Relaxed point defects in ScGa7N8 (Cm)

Each is one defect in a periodic cell, named by the atoms that it adds and removes. Nearby atoms may have rearranged, and its site needn't be the most stable one. Unless it was free, the lattice is the bulk crystal's, which may come from another functional.

One Ga vacancy (Ga27N32Sc4, net moment 3 μB), relaxed in r2SCAN:
63
Lattice="-5.2125 6.4452 5.5856 5.2125 6.4452 -5.5856 -5.2211 -6.4452 -5.5887" pbc="T T T"
Ga 0.006 1.62 -8.351
Ga -2.631 -3.229 -7.457
Ga -2.631 3.229 -7.457
N -0.688 3.222 -7.52
Ga -2.564 0 -7.439
N -0.607 0 -7.435
Ga -5.196 -3.235 -5.573
N -3.215 -3.234 -5.576
Sc -5.212 0 -5.55
N -3.14 0 -5.58
Ga -5.196 3.235 -5.573
N -3.215 3.234 -5.576
N 2.07 3.229 -5.587
Sc 0 3.301 -5.591
N 2.316 6.445 -5.583
N -5.841 -4.764 -4.585
N -5.869 -1.699 -4.623
Ga -2.569 -1.615 -4.649
Ga -2.569 1.615 -4.649
N -0.629 1.578 -4.634
N -5.869 1.699 -4.623
N -5.841 4.764 -4.585
Ga 2.644 4.793 -4.605
Ga -2.606 4.874 -4.624
N -0.708 4.853 -4.507
Ga -5.193 -1.676 -2.819
N -3.239 -1.634 -2.795
N -3.239 1.634 -2.795
Ga 0.005 1.613 -2.814
Ga -5.193 1.676 -2.819
Ga -5.206 4.825 -2.766
N -3.254 4.829 -2.763
N 1.975 4.846 -2.769
Ga 0.012 4.875 -2.76
Ga 0.012 8.015 -2.76
N 1.975 8.044 -2.769
N -3.254 8.061 -2.763
N -5.906 0 -2.151
N -0.669 0 -1.981
Ga -7.824 0 -1.864
Ga -2.618 0 -1.926
N -5.9 3.223 -1.934
Ga -2.555 3.23 -1.859
N -0.595 3.218 -1.85
Ga -2.619 6.445 -1.857
N -0.674 6.445 -1.879
Ga -2.555 9.66 -1.859
N -0.595 9.672 -1.85
N -8.403 0 -0.018
Sc -0.055 0 -0.016
Sc -5.212 3.145 -0.006
N -3.143 3.216 -0.001
Ga -5.199 6.445 0.025
N -3.212 6.445 0.024
Ga -7.819 1.571 0.961
Ga -2.568 1.652 0.981
Ga -2.591 4.819 0.952
N -5.842 4.868 0.951
Ga -2.591 8.072 0.952
N -5.921 1.592 1.079
Ga -5.207 4.833 2.772
N -3.252 4.836 2.798
N -3.252 8.055 2.798
